Relaxed crystal structures

YbFe2Ge2 (I4/mmm), relaxed in r2SCAN:
{"group": "I4/mmm", "cell": {"a": 3.919, "c": 10.91}, "sites": [["Yb", "2a", 0, 0, 0], ["Fe", "4d", 0, 0.5, 0.25], ["Ge", "4e", 0, 0, 0.3854]]}

Ti2FeH2 (I4/mmm), relaxed in r2SCAN:
{"group": "I4/mmm", "cell": {"a": 3.076, "c": 10.379}, "sites": [["Fe", "2a", 0, 0, 0], ["H", "4d", 0, 0.5, 0.25], ["Ti", "4e", 0, 0, 0.3589]]}

Hf2FeH2 (I4/mmm), relaxed in r2SCAN:
{"group": "I4/mmm", "cell": {"a": 3.088, "c": 11.913}, "sites": [["Fe", "2a", 0, 0, 0], ["H", "4d", 0, 0.5, 0.25], ["Hf", "4e", 0, 0, 0.3661]]}

HfFe2Si2 (I4/mmm), relaxed in r2SCAN:
{"group": "I4/mmm", "cell": {"a": 3.646, "c": 10.521}, "sites": [["Hf", "2a", 0, 0, 0], ["Fe", "4d", 0, 0.5, 0.25], ["Si", "4e", 0, 0, 0.3919]]}
